Relaxed surfaces of Zr3IrS (Cmcm)

Miller indices refer to the conventional cell with roughly a = 3.5 Å, b = 11.9 Å, c = 9.4 Å. A slab's termination, or an adsorbate's site, needn't be the most stable one. Unless it was free, the lattice is the bulk crystal's, which may come from another functional.

A (010) slab with H added as an adsorbate (1 H, 8 Ir, 8 S and 24 Zr atoms), relaxed in RPBE with the first 22 atoms held:
41
Lattice="7.1036 0 0 0 9.4623 0 0 0 27.0202" pbc="T T F"
S 0 4.745 6.196
S 0 9.449 6.196
Zr 0 7.097 7.165
Zr 3.552 7.097 7.702
Zr 1.733 0.626 8.074
Zr 5.371 0.626 8.074
Zr 1.733 4.105 8.074
Zr 5.371 4.105 8.074
Ir 3.552 2.366 9.036
Ir 1.55 7.097 9.246
Ir 5.554 7.097 9.246
Ir 0 2.366 9.28
Zr 3.552 5.421 10.465
Zr 3.552 8.772 10.465
Zr 0 5.219 10.578
Zr 0 8.974 10.578
Zr 1.849 2.366 11.324
Zr 5.255 2.366 11.324
S 1.854 0 12.26
S 5.249 0 12.26
S 1.854 4.731 12.26
S 5.249 4.731 12.26
Zr 1.836 7.094 13.199
Zr 5.267 7.094 13.191
Zr 0 4.185 13.891
Zr 0.001 0.464 14.002
Zr 3.551 3.95 14.02
Zr 3.552 0.639 14.064
Ir 7.096 6.931 15.23
Ir 1.548 2.419 15.301
Ir 5.557 2.417 15.302
Ir 3.563 6.945 15.451
Zr 1.705 5.27 16.456
Zr 5.404 5.261 16.464
Zr 1.808 8.786 16.474
Zr 5.298 8.792 16.482
Zr 3.552 2.079 16.841
Zr 0.003 2.253 17.395
H 3.548 0.128 17.62
S 0.002 9.362 18.314
S 0.004 4.608 18.364

A (010) slab with H added as an adsorbate (1 H, 8 Ir, 8 S and 24 Zr atoms), relaxed in RPBE with the first 22 atoms held:
41
Lattice="7.1036 0 0 0 9.4623 0 0 0 27.0202" pbc="T T F"
S 0 4.745 6.196
S 0 9.449 6.196
Zr 0 7.097 7.165
Zr 3.552 7.097 7.702
Zr 1.733 0.626 8.074
Zr 5.371 0.626 8.074
Zr 1.733 4.105 8.074
Zr 5.371 4.105 8.074
Ir 3.552 2.366 9.036
Ir 1.55 7.097 9.246
Ir 5.554 7.097 9.246
Ir 0 2.366 9.28
Zr 3.552 5.421 10.465
Zr 3.552 8.772 10.465
Zr 0 5.219 10.578
Zr 0 8.974 10.578
Zr 1.849 2.366 11.324
Zr 5.255 2.366 11.324
S 1.854 0 12.26
S 5.249 0 12.26
S 1.854 4.731 12.26
S 5.249 4.731 12.26
Zr 1.854 7.097 13.194
Zr 5.255 7.096 13.225
Zr 0 4.207 13.897
Zr 7.102 0.448 13.999
Zr 3.553 3.952 14.023
Zr 3.552 0.583 14.097
Ir 1.542 2.405 15.29
Ir 5.551 2.399 15.282
Ir 0.029 6.891 15.254
Ir 3.529 6.996 15.519
Zr 5.419 8.74 16.399
Zr 1.678 8.766 16.419
Zr 1.705 5.171 16.49
Zr 5.393 5.2 16.464
Zr 3.549 2.189 16.816
H 3.541 6.323 17.142
Zr 7.093 2.195 17.374
S 7.085 9.298 18.341
S 7.085 4.544 18.356

A (010) slab (8 Ir, 8 S and 24 Zr atoms), relaxed in RPBE with the first 22 atoms held:
40
Lattice="7.1036 0 0 0 9.4623 0 0 0 27.0202" pbc="T T F"
S 0 4.745 6.196
S 0 9.449 6.196
Zr 0 7.097 7.165
Zr 3.552 7.097 7.702
Zr 1.733 0.626 8.074
Zr 5.371 0.626 8.074
Zr 1.733 4.105 8.074
Zr 5.371 4.105 8.074
Ir 3.552 2.366 9.036
Ir 1.55 7.097 9.246
Ir 5.554 7.097 9.246
Ir 0 2.366 9.28
Zr 3.552 5.421 10.465
Zr 3.552 8.772 10.465
Zr 0 5.219 10.578
Zr 0 8.974 10.578
Zr 1.849 2.366 11.324
Zr 5.255 2.366 11.324
S 1.854 0 12.26
S 5.249 0 12.26
S 1.854 4.731 12.26
S 5.249 4.731 12.26
Zr 1.847 7.098 13.199
Zr 5.249 7.098 13.189
Zr 0.001 4.247 13.939
Zr 0.001 0.487 13.952
Zr 3.551 0.682 14.06
Zr 3.551 4.029 14.051
Ir 7.09 7.08 15.245
Ir 1.547 2.371 15.274
Ir 5.559 2.372 15.275
Ir 3.56 7.088 15.482
Zr 5.37 5.339 16.449
Zr 1.732 5.352 16.442
Zr 1.733 8.821 16.439
Zr 5.369 8.835 16.448
Zr 3.553 2.35 16.817
Zr 0.002 2.359 17.359
S 0.007 0.007 18.324
S 0.006 4.709 18.329

A (010) slab with S added as an adsorbate (8 Ir, 9 S and 24 Zr atoms), relaxed in RPBE with the first 22 atoms held:
41
Lattice="7.1036 0 0 0 9.4623 0 0 0 27.0202" pbc="T T F"
S 0 4.745 6.196
S 0 9.449 6.196
Zr 0 7.097 7.165
Zr 3.552 7.097 7.702
Zr 1.733 0.626 8.074
Zr 5.371 0.626 8.074
Zr 1.733 4.105 8.074
Zr 5.371 4.105 8.074
Ir 3.552 2.366 9.036
Ir 1.55 7.097 9.246
Ir 5.554 7.097 9.246
Ir 0 2.366 9.28
Zr 3.552 5.421 10.465
Zr 3.552 8.772 10.465
Zr 0 5.219 10.578
Zr 0 8.974 10.578
Zr 1.849 2.366 11.324
Zr 5.255 2.366 11.324
S 1.854 0 12.26
S 5.249 0 12.26
S 1.854 4.731 12.26
S 5.249 4.731 12.26
Zr 1.834 7.1 13.166
Zr 5.269 7.1 13.173
Zr 0 4.227 13.942
Zr 0 0.513 13.979
Zr 3.552 3.937 14.032
Zr 3.552 0.632 14.07
Ir 0.007 6.874 15.221
Ir 1.558 2.43 15.303
Ir 5.547 2.431 15.304
Ir 3.546 6.917 15.401
Zr 1.708 8.659 16.358
Zr 5.392 8.655 16.357
Zr 1.79 5.16 16.61
Zr 5.314 5.166 16.608
Zr 3.554 2.168 16.9
Zr 0.001 2.202 17.387
S 3.554 4.231 18.324
S 7.1 9.283 18.268
S 7.102 4.51 18.397

A (010) slab with S added as an adsorbate (8 Ir, 9 S and 24 Zr atoms), relaxed in RPBE with the first 22 atoms held:
41
Lattice="7.1036 0 0 0 9.4623 0 0 0 27.0202" pbc="T T F"
S 0 4.745 6.196
S 0 9.449 6.196
Zr 0 7.097 7.165
Zr 3.552 7.097 7.702
Zr 1.733 0.626 8.074
Zr 5.371 0.626 8.074
Zr 1.733 4.105 8.074
Zr 5.371 4.105 8.074
Ir 3.552 2.366 9.036
Ir 1.55 7.097 9.246
Ir 5.554 7.097 9.246
Ir 0 2.366 9.28
Zr 3.552 5.421 10.465
Zr 3.552 8.772 10.465
Zr 0 5.219 10.578
Zr 0 8.974 10.578
Zr 1.849 2.366 11.324
Zr 5.255 2.366 11.324
S 1.854 0 12.26
S 5.249 0 12.26
S 1.854 4.731 12.26
S 5.249 4.731 12.26
Zr 1.818 7.086 13.167
Zr 5.283 7.084 13.177
Zr 0 4.154 13.88
Zr 0 0.472 14.03
Zr 3.551 3.913 14.049
Zr 3.551 0.666 14.098
Ir 1.562 2.489 15.309
Ir 5.541 2.491 15.308
Ir 0.008 6.789 15.27
Ir 3.541 6.756 15.396
Zr 1.812 8.604 16.348
Zr 5.288 8.596 16.341
Zr 1.689 5.06 16.539
Zr 5.411 5.071 16.531
Zr 3.552 1.912 16.997
Zr 7.101 2.007 17.518
S 7.096 4.416 18.414
S 1.832 0.512 18.483
S 5.271 0.501 18.477

A (010) slab (8 Ir, 8 S and 24 Zr atoms), relaxed in RPBE with the first 22 atoms held:
40
Lattice="7.1036 0 0 0 9.4623 0 0 0 27.0202" pbc="T T F"
S 0 4.745 6.196
S 0 9.449 6.196
Zr 0 7.097 7.165
Zr 3.552 7.097 7.702
Zr 1.733 0.626 8.074
Zr 5.371 0.626 8.074
Zr 1.733 4.105 8.074
Zr 5.371 4.105 8.074
Ir 3.552 2.366 9.036
Ir 1.55 7.097 9.246
Ir 5.554 7.097 9.246
Ir 0 2.366 9.28
Zr 3.552 5.421 10.465
Zr 3.552 8.772 10.465
Zr 0 5.219 10.578
Zr 0 8.974 10.578
Zr 1.849 2.366 11.324
Zr 5.255 2.366 11.324
S 1.854 0 12.26
S 5.249 0 12.26
S 1.854 4.731 12.26
S 5.249 4.731 12.26
Zr 1.826 7.094 13.138
Zr 5.284 7.086 13.225
Zr 0.008 4.202 13.888
Zr 3.524 3.938 14.039
Zr 0.001 0.436 14.05
Zr 3.54 0.634 14.096
Ir 1.564 2.466 15.324
Ir 5.557 2.462 15.285
Ir 0.088 6.801 15.296
Ir 3.489 6.795 15.412
Zr 1.794 8.624 16.312
Zr 5.279 8.583 16.351
Zr 5.4 5.141 16.489
Zr 1.704 5.05 16.584
Zr 3.59 1.974 16.914
Zr 6.995 2.026 17.396
S 7.059 4.38 18.402
S 5.193 0.554 18.501

A (010) slab with N added as an adsorbate (8 Ir, 1 N, 8 S and 24 Zr atoms), relaxed in RPBE with the first 22 atoms held:
41
Lattice="7.1036 0 0 0 9.4623 0 0 0 27.0202" pbc="T T F"
S 0 4.745 6.196
S 0 9.449 6.196
Zr 0 7.097 7.165
Zr 3.552 7.097 7.702
Zr 1.733 0.626 8.074
Zr 5.371 0.626 8.074
Zr 1.733 4.105 8.074
Zr 5.371 4.105 8.074
Ir 3.552 2.366 9.036
Ir 1.55 7.097 9.246
Ir 5.554 7.097 9.246
Ir 0 2.366 9.28
Zr 3.552 5.421 10.465
Zr 3.552 8.772 10.465
Zr 0 5.219 10.578
Zr 0 8.974 10.578
Zr 1.849 2.366 11.324
Zr 5.255 2.366 11.324
S 1.854 0 12.26
S 5.249 0 12.26
S 1.854 4.731 12.26
S 5.249 4.731 12.26
Zr 1.836 7.095 13.16
Zr 5.271 7.095 13.161
Zr 0.001 0.476 13.988
Zr 3.55 0.797 14.002
Zr 7.102 4.225 13.963
Zr 3.554 4.084 14.071
Ir 0.004 7.271 15.177
Ir 1.551 2.317 15.297
Ir 5.552 2.316 15.298
Ir 3.554 7.274 15.333
Zr 1.709 5.586 16.335
Zr 5.394 5.587 16.337
Zr 1.88 9.124 16.695
Zr 5.229 9.124 16.693
Zr 3.551 2.482 16.933
Zr 0.001 2.606 17.375
N 3.555 0.531 17.541
S 0 4.975 18.268
S 0.001 0.293 18.423

A (010) slab with N added as an adsorbate (8 Ir, 1 N, 8 S and 24 Zr atoms), relaxed in RPBE with the first 22 atoms held:
41
Lattice="7.1036 0 0 0 9.4623 0 0 0 27.0202" pbc="T T F"
S 0 4.745 6.196
S 0 9.449 6.196
Zr 0 7.097 7.165
Zr 3.552 7.097 7.702
Zr 1.733 0.626 8.074
Zr 5.371 0.626 8.074
Zr 1.733 4.105 8.074
Zr 5.371 4.105 8.074
Ir 3.552 2.366 9.036
Ir 1.55 7.097 9.246
Ir 5.554 7.097 9.246
Ir 0 2.366 9.28
Zr 3.552 5.421 10.465
Zr 3.552 8.772 10.465
Zr 0 5.219 10.578
Zr 0 8.974 10.578
Zr 1.849 2.366 11.324
Zr 5.255 2.366 11.324
S 1.854 0 12.26
S 5.249 0 12.26
S 1.854 4.731 12.26
S 5.249 4.731 12.26
Zr 1.828 7.081 13.187
Zr 5.286 7.082 13.197
Zr 0.003 4.135 13.879
Zr 7.08 0.503 14.016
Zr 3.565 0.669 14.099
Zr 3.554 3.903 14.077
Ir 1.553 2.541 15.253
Ir 5.573 2.5 15.327
Ir 0.017 6.782 15.282
Ir 3.544 6.735 15.411
Zr 5.292 8.57 16.325
Zr 1.8 8.68 16.396
Zr 5.437 5.035 16.549
Zr 1.691 5.044 16.56
Zr 3.481 1.865 17.042
Zr 0.055 1.929 17.605
N 1.771 0.811 17.733
S 5.23 0.489 18.496
S 0.04 4.388 18.456

A (010) slab with H added as an adsorbate (1 H, 8 Ir, 8 S and 24 Zr atoms), relaxed in r2SCAN with the first 28 atoms held:
41
Lattice="7.0395 0 0 0 9.4115 0 0 0 26.9338" pbc="T T F"
S 0 4.714 6.21
S 0 9.403 6.21
Zr 0 7.059 7.152
Zr 3.52 7.059 7.68
Zr 1.725 0.636 8.063
Zr 5.315 0.636 8.063
Zr 1.725 4.069 8.063
Zr 5.315 4.069 8.063
Ir 3.52 2.353 9.031
Ir 1.537 7.059 9.21
Ir 5.502 7.059 9.21
Ir 0 2.353 9.269
Zr 3.52 5.407 10.436
Zr 3.52 8.711 10.436
Zr 0 5.213 10.547
Zr 0 8.904 10.547
Zr 1.824 2.353 11.301
Zr 5.216 2.353 11.301
S 1.839 0 12.217
S 5.201 0 12.217
S 1.839 4.706 12.217
S 5.201 4.706 12.217
Zr 1.824 7.059 13.133
Zr 5.216 7.059 13.133
Zr 0 0.507 13.887
Zr 0 4.199 13.887
Zr 3.52 0.701 13.998
Zr 3.52 4.005 13.998
Ir 1.529 2.375 15.226
Ir 5.511 2.375 15.226
Ir 0.001 7.046 15.159
Ir 3.519 7.039 15.38
Zr 1.706 5.361 16.366
Zr 5.334 5.362 16.364
Zr 1.794 8.827 16.417
Zr 5.246 8.826 16.418
Zr 3.52 2.221 16.758
Zr -0.001 2.37 17.297
H 3.52 0.261 17.541
S 0.001 0.034 18.217
S 0 4.715 18.239

A (010) slab with H added as an adsorbate (1 H, 8 Ir, 8 S and 24 Zr atoms), relaxed in r2SCAN with the first 28 atoms held:
41
Lattice="7.0395 0 0 0 9.4115 0 0 0 26.9338" pbc="T T F"
S 0 4.714 6.21
S 0 9.403 6.21
Zr 0 7.059 7.152
Zr 3.52 7.059 7.68
Zr 1.725 0.636 8.063
Zr 5.315 0.636 8.063
Zr 1.725 4.069 8.063
Zr 5.315 4.069 8.063
Ir 3.52 2.353 9.031
Ir 1.537 7.059 9.21
Ir 5.502 7.059 9.21
Ir 0 2.353 9.269
Zr 3.52 5.407 10.436
Zr 3.52 8.711 10.436
Zr 0 5.213 10.547
Zr 0 8.904 10.547
Zr 1.824 2.353 11.301
Zr 5.216 2.353 11.301
S 1.839 0 12.217
S 5.201 0 12.217
S 1.839 4.706 12.217
S 5.201 4.706 12.217
Zr 1.824 7.059 13.133
Zr 5.216 7.059 13.133
Zr 0 0.507 13.887
Zr 0 4.199 13.887
Zr 3.52 0.701 13.998
Zr 3.52 4.005 13.998
Ir 1.531 2.367 15.226
Ir 5.507 2.367 15.226
Ir 0 7.004 15.174
Ir 3.519 7.067 15.43
Zr 1.685 8.791 16.328
Zr 5.354 8.79 16.327
Zr 1.706 5.279 16.384
Zr 5.334 5.28 16.384
Zr 3.519 2.358 16.755
H 3.518 6.444 17.05
Zr 0 2.322 17.291
S 0 4.669 18.236
S 7.039 9.374 18.22

A (010) slab (8 Ir, 8 S and 24 Zr atoms), relaxed in r2SCAN with the first 28 atoms held:
40
Lattice="7.0395 0 0 0 9.4115 0 0 0 26.9338" pbc="T T F"
S 0 4.714 6.21
S 0 9.403 6.21
Zr 0 7.059 7.152
Zr 3.52 7.059 7.68
Zr 1.725 0.636 8.063
Zr 5.315 0.636 8.063
Zr 1.725 4.069 8.063
Zr 5.315 4.069 8.063
Ir 3.52 2.353 9.031
Ir 1.537 7.059 9.21
Ir 5.502 7.059 9.21
Ir 0 2.353 9.269
Zr 3.52 5.407 10.436
Zr 3.52 8.711 10.436
Zr 0 5.213 10.547
Zr 0 8.904 10.547
Zr 1.824 2.353 11.301
Zr 5.216 2.353 11.301
S 1.839 0 12.217
S 5.201 0 12.217
S 1.839 4.706 12.217
S 5.201 4.706 12.217
Zr 1.824 7.059 13.133
Zr 5.216 7.059 13.133
Zr 0 0.507 13.887
Zr 0 4.199 13.887
Zr 3.52 0.701 13.998
Zr 3.52 4.005 13.998
Ir 1.535 2.352 15.225
Ir 5.504 2.353 15.224
Ir 0.001 7.056 15.17
Ir 3.519 7.058 15.405
Zr 1.727 5.338 16.373
Zr 5.313 5.339 16.371
Zr 1.725 8.776 16.369
Zr 5.315 8.775 16.37
Zr 3.52 2.351 16.753
Zr -0.001 2.349 17.284
S 0.001 0.005 18.226
S 0 4.694 18.225

A (010) slab with S added as an adsorbate (8 Ir, 9 S and 24 Zr atoms), relaxed in r2SCAN with the first 28 atoms held:
41
Lattice="7.0395 0 0 0 9.4115 0 0 0 26.9338" pbc="T T F"
S 0 4.714 6.21
S 0 9.403 6.21
Zr 0 7.059 7.152
Zr 3.52 7.059 7.68
Zr 1.725 0.636 8.063
Zr 5.315 0.636 8.063
Zr 1.725 4.069 8.063
Zr 5.315 4.069 8.063
Ir 3.52 2.353 9.031
Ir 1.537 7.059 9.21
Ir 5.502 7.059 9.21
Ir 0 2.353 9.269
Zr 3.52 5.407 10.436
Zr 3.52 8.711 10.436
Zr 0 5.213 10.547
Zr 0 8.904 10.547
Zr 1.824 2.353 11.301
Zr 5.216 2.353 11.301
S 1.839 0 12.217
S 5.201 0 12.217
S 1.839 4.706 12.217
S 5.201 4.706 12.217
Zr 1.824 7.059 13.133
Zr 5.216 7.059 13.133
Zr 0 0.507 13.887
Zr 0 4.199 13.887
Zr 3.52 0.701 13.998
Zr 3.52 4.005 13.998
Ir 1.543 2.428 15.242
Ir 5.496 2.428 15.242
Ir 0 6.873 15.154
Ir 3.52 6.882 15.344
Zr 1.71 8.633 16.285
Zr 5.33 8.633 16.285
Zr 1.764 5.189 16.552
Zr 5.276 5.189 16.552
Zr 3.52 2.188 16.814
Zr 0 2.225 17.303
S 3.52 4.236 18.23
S 0 9.262 18.159
S 0 4.515 18.317

A (010) slab with S added as an adsorbate (8 Ir, 9 S and 24 Zr atoms), relaxed in r2SCAN with the first 28 atoms held:
41
Lattice="7.0395 0 0 0 9.4115 0 0 0 26.9338" pbc="T T F"
S 0 4.714 6.21
S 0 9.403 6.21
Zr 0 7.059 7.152
Zr 3.52 7.059 7.68
Zr 1.725 0.636 8.063
Zr 5.315 0.636 8.063
Zr 1.725 4.069 8.063
Zr 5.315 4.069 8.063
Ir 3.52 2.353 9.031
Ir 1.537 7.059 9.21
Ir 5.502 7.059 9.21
Ir 0 2.353 9.269
Zr 3.52 5.407 10.436
Zr 3.52 8.711 10.436
Zr 0 5.213 10.547
Zr 0 8.904 10.547
Zr 1.824 2.353 11.301
Zr 5.216 2.353 11.301
S 1.839 0 12.217
S 5.201 0 12.217
S 1.839 4.706 12.217
S 5.201 4.706 12.217
Zr 1.824 7.059 13.133
Zr 5.216 7.059 13.133
Zr 0 0.507 13.887
Zr 0 4.199 13.887
Zr 3.52 0.701 13.998
Zr 3.52 4.005 13.998
Ir 1.556 2.524 15.227
Ir 5.483 2.523 15.227
Ir 0 6.799 15.212
Ir 3.52 6.754 15.338
Zr 1.798 8.599 16.249
Zr 5.241 8.599 16.249
Zr 1.69 5.102 16.492
Zr 5.35 5.102 16.492
Zr 3.52 1.959 16.893
Zr 0 2.063 17.405
S 0 4.423 18.337
S 1.812 0.556 18.355
S 5.228 0.556 18.355

A (010) slab with S added as an adsorbate (8 Ir, 9 S and 24 Zr atoms), relaxed in r2SCAN with the first 28 atoms held:
41
Lattice="7.0395 0 0 0 9.4115 0 0 0 26.9338" pbc="T T F"
S 0 4.714 6.21
S 0 9.403 6.21
Zr 0 7.059 7.152
Zr 3.52 7.059 7.68
Zr 1.725 0.636 8.063
Zr 5.315 0.636 8.063
Zr 1.725 4.069 8.063
Zr 5.315 4.069 8.063
Ir 3.52 2.353 9.031
Ir 1.537 7.059 9.21
Ir 5.502 7.059 9.21
Ir 0 2.353 9.269
Zr 3.52 5.407 10.436
Zr 3.52 8.711 10.436
Zr 0 5.213 10.547
Zr 0 8.904 10.547
Zr 1.824 2.353 11.301
Zr 5.216 2.353 11.301
S 1.839 0 12.217
S 5.201 0 12.217
S 1.839 4.706 12.217
S 5.201 4.706 12.217
Zr 1.824 7.059 13.133
Zr 5.216 7.059 13.133
Zr 0 0.507 13.887
Zr 0 4.199 13.887
Zr 3.52 0.701 13.998
Zr 3.52 4.005 13.998
Ir 3.521 7.066 15.092
Ir 1.539 2.35 15.232
Ir 5.503 2.35 15.231
Ir 7.032 7.074 15.247
Zr 1.745 5.363 16.435
Zr 5.294 5.36 16.441
Zr 1.745 8.763 16.444
Zr 5.294 8.766 16.45
Zr 3.522 2.36 16.767
Zr 0 2.362 17.287
S 3.52 7.063 17.62
S 0.004 0.043 18.246
S 0.004 4.684 18.241

A (010) slab (8 Ir, 8 S and 24 Zr atoms), relaxed in r2SCAN with the first 28 atoms held:
40
Lattice="7.0395 0 0 0 9.4115 0 0 0 26.9338" pbc="T T F"
S 0 4.714 6.21
S 0 9.403 6.21
Zr 0 7.059 7.152
Zr 3.52 7.059 7.68
Zr 1.725 0.636 8.063
Zr 5.315 0.636 8.063
Zr 1.725 4.069 8.063
Zr 5.315 4.069 8.063
Ir 3.52 2.353 9.031
Ir 1.537 7.059 9.21
Ir 5.502 7.059 9.21
Ir 0 2.353 9.269
Zr 3.52 5.407 10.436
Zr 3.52 8.711 10.436
Zr 0 5.213 10.547
Zr 0 8.904 10.547
Zr 1.824 2.353 11.301
Zr 5.216 2.353 11.301
S 1.839 0 12.217
S 5.201 0 12.217
S 1.839 4.706 12.217
S 5.201 4.706 12.217
Zr 1.824 7.059 13.133
Zr 5.216 7.059 13.133
Zr 0 0.507 13.887
Zr 0 4.199 13.887
Zr 3.52 0.701 13.998
Zr 3.52 4.005 13.998
Ir 1.574 2.491 15.24
Ir 5.495 2.485 15.219
Ir 0.036 6.821 15.226
Ir 3.506 6.797 15.35
Zr 1.785 8.605 16.195
Zr 5.245 8.608 16.266
Zr 1.707 5.115 16.507
Zr 5.347 5.165 16.469
Zr 3.554 2.007 16.837
Zr 6.969 2.078 17.29
S 7.035 4.396 18.316
S 5.182 0.606 18.392

A (010) slab with N added as an adsorbate (8 Ir, 1 N, 8 S and 24 Zr atoms), relaxed in r2SCAN with the first 28 atoms held:
41
Lattice="7.0395 0 0 0 9.4115 0 0 0 26.9338" pbc="T T F"
S 0 4.714 6.21
S 0 9.403 6.21
Zr 0 7.059 7.152
Zr 3.52 7.059 7.68
Zr 1.725 0.636 8.063
Zr 5.315 0.636 8.063
Zr 1.725 4.069 8.063
Zr 5.315 4.069 8.063
Ir 3.52 2.353 9.031
Ir 1.537 7.059 9.21
Ir 5.502 7.059 9.21
Ir 0 2.353 9.269
Zr 3.52 5.407 10.436
Zr 3.52 8.711 10.436
Zr 0 5.213 10.547
Zr 0 8.904 10.547
Zr 1.824 2.353 11.301
Zr 5.216 2.353 11.301
S 1.839 0 12.217
S 5.201 0 12.217
S 1.839 4.706 12.217
S 5.201 4.706 12.217
Zr 1.824 7.059 13.133
Zr 5.216 7.059 13.133
Zr 0 0.507 13.887
Zr 0 4.199 13.887
Zr 3.52 0.701 13.998
Zr 3.52 4.005 13.998
Ir 0 7.217 15.112
Ir 1.542 2.295 15.235
Ir 5.497 2.294 15.235
Ir 3.519 7.257 15.278
Zr 1.703 5.553 16.261
Zr 5.336 5.553 16.261
Zr 1.852 9.053 16.635
Zr 5.185 9.053 16.635
Zr 3.519 2.458 16.858
Zr -0.001 2.581 17.285
N 3.518 0.519 17.46
S -0.001 4.94 18.161
S 7.038 0.292 18.343

A (010) slab with N added as an adsorbate (8 Ir, 1 N, 8 S and 24 Zr atoms), relaxed in r2SCAN with the first 28 atoms held:
41
Lattice="7.0395 0 0 0 9.4115 0 0 0 26.9338" pbc="T T F"
S 0 4.714 6.21
S 0 9.403 6.21
Zr 0 7.059 7.152
Zr 3.52 7.059 7.68
Zr 1.725 0.636 8.063
Zr 5.315 0.636 8.063
Zr 1.725 4.069 8.063
Zr 5.315 4.069 8.063
Ir 3.52 2.353 9.031
Ir 1.537 7.059 9.21
Ir 5.502 7.059 9.21
Ir 0 2.353 9.269
Zr 3.52 5.407 10.436
Zr 3.52 8.711 10.436
Zr 0 5.213 10.547
Zr 0 8.904 10.547
Zr 1.824 2.353 11.301
Zr 5.216 2.353 11.301
S 1.839 0 12.217
S 5.201 0 12.217
S 1.839 4.706 12.217
S 5.201 4.706 12.217
Zr 1.824 7.059 13.133
Zr 5.216 7.059 13.133
Zr 0 0.507 13.887
Zr 0 4.199 13.887
Zr 3.52 0.701 13.998
Zr 3.52 4.005 13.998
Ir 5.527 2.536 15.243
Ir 1.547 2.585 15.168
Ir 0.015 6.787 15.22
Ir 3.513 6.722 15.343
Zr 5.245 8.562 16.223
Zr 1.787 8.674 16.295
Zr 1.689 5.079 16.513
Zr 5.372 5.063 16.502
Zr 3.457 1.913 16.909
Zr 0.056 1.969 17.492
N 1.757 0.856 17.599
S 5.178 0.534 18.364
S 0.039 4.39 18.372

A (130) slab (8 Ir, 8 S and 24 Zr atoms), relaxed in RPBE:
40
Lattice="8.0315 0 0 0 9.4623 0 0 0 24.2478" pbc="T T F"
S 5.732 0.109 7.725
S 5.732 4.622 7.725
Ir 2.37 7.097 7.771
Zr 5.003 7.097 7.897
Zr 0.208 5.338 8.123
Zr 0.208 8.855 8.123
Zr 3.206 0.574 8.449
Zr 3.206 4.157 8.449
Ir 1.237 2.366 8.76
Zr 6.469 2.366 8.916
Ir 7.907 7.097 10.066
Zr 2.72 7.097 10.284
Zr 5.832 5.324 10.554
Zr 5.832 8.869 10.554
S 3.339 0.03 10.875
Zr 0.819 0.706 10.918
Zr 0.819 4.025 10.918
S 3.339 4.701 10.875
Zr 4.057 2.366 11.448
Ir 6.731 2.366 11.56
Ir 5.583 7.097 12.688
Zr 0.225 7.097 12.8
Zr 3.464 5.437 13.33
Zr 3.464 8.756 13.33
S 0.944 4.761 13.373
S 0.944 9.432 13.373
Zr 6.483 0.593 13.694
Zr 6.483 4.138 13.694
Zr 1.563 2.366 13.964
Ir 4.407 2.366 14.182
Zr 5.845 7.097 15.332
Ir 3.045 7.097 15.488
Zr 1.077 5.305 15.799
Zr 1.077 8.888 15.799
Zr 4.075 0.607 16.125
Zr 4.075 4.124 16.125
Zr 7.311 2.366 16.35
Ir 1.912 2.366 16.476
S 6.582 4.841 16.523
S 6.582 9.353 16.523

A (130) slab with H added as an adsorbate (1 H, 8 Ir, 8 S and 24 Zr atoms), relaxed in RPBE with the first 20 atoms held:
41
Lattice="8.0315 0 0 0 9.4623 0 0 0 24.2478" pbc="T T F"
S 5.732 0.109 6.475
S 5.732 4.622 6.475
Ir 2.37 7.097 6.521
Zr 5.003 7.097 6.647
Zr 0.208 5.338 6.873
Zr 0.208 8.855 6.873
Zr 3.206 0.574 7.199
Zr 3.206 4.157 7.199
Ir 1.237 2.366 7.51
Zr 6.469 2.366 7.666
Ir 7.907 7.097 8.816
Zr 2.72 7.097 9.034
Zr 5.832 5.324 9.304
Zr 5.832 8.869 9.304
S 3.339 0.03 9.625
S 3.339 4.701 9.625
Zr 0.819 0.706 9.668
Zr 0.819 4.025 9.668
Zr 4.057 2.366 10.198
Ir 6.731 2.366 10.31
Ir 5.598 7.095 11.439
Zr 0.243 7.096 11.548
S 0.953 4.76 12.134
Zr 3.476 5.433 12.089
Zr 3.477 8.759 12.086
S 0.953 9.433 12.133
Zr 6.489 0.587 12.434
Zr 6.489 4.141 12.434
Zr 1.562 2.365 12.728
Ir 4.418 2.365 12.903
Zr 5.812 7.095 14.086
Ir 3.065 7.1 14.239
Zr 1.112 5.299 14.565
Zr 1.113 8.904 14.566
Zr 4.133 0.679 14.91
Zr 4.13 4.045 14.909
Zr 7.225 2.365 15.108
Ir 1.867 2.349 15.237
S 6.618 4.882 15.227
S 6.62 9.308 15.228
H 5.103 2.364 15.922

A (130) slab with H added as an adsorbate (1 H, 8 Ir, 8 S and 24 Zr atoms), relaxed in RPBE with the first 20 atoms held:
41
Lattice="8.0315 0 0 0 9.4623 0 0 0 24.2478" pbc="T T F"
S 5.732 0.109 6.475
S 5.732 4.622 6.475
Ir 2.37 7.097 6.521
Zr 5.003 7.097 6.647
Zr 0.208 5.338 6.873
Zr 0.208 8.855 6.873
Zr 3.206 0.574 7.199
Zr 3.206 4.157 7.199
Ir 1.237 2.366 7.51
Zr 6.469 2.366 7.666
Ir 7.907 7.097 8.816
Zr 2.72 7.097 9.034
Zr 5.832 5.324 9.304
Zr 5.832 8.869 9.304
S 3.339 0.03 9.625
S 3.339 4.701 9.625
Zr 0.819 0.706 9.668
Zr 0.819 4.025 9.668
Zr 4.057 2.366 10.198
Ir 6.731 2.366 10.31
Zr 0.219 7.097 11.53
Ir 5.587 7.097 11.488
S 0.952 4.77 12.134
Zr 3.469 5.428 12.08
Zr 3.469 8.766 12.08
S 0.952 9.424 12.134
Zr 6.488 0.595 12.442
Zr 6.488 4.137 12.442
Zr 1.547 2.366 12.714
Ir 4.399 2.366 12.924
Zr 5.971 7.097 14.129
Ir 3.109 7.097 14.192
Zr 1.03 5.388 14.558
Zr 1.03 8.806 14.558
Zr 4.039 0.613 14.87
Zr 4.039 4.118 14.87
Zr 7.329 2.366 15.109
H 8.022 7.097 15.053
Ir 1.883 2.366 15.23
S 6.529 4.779 15.284
S 6.529 9.415 15.284
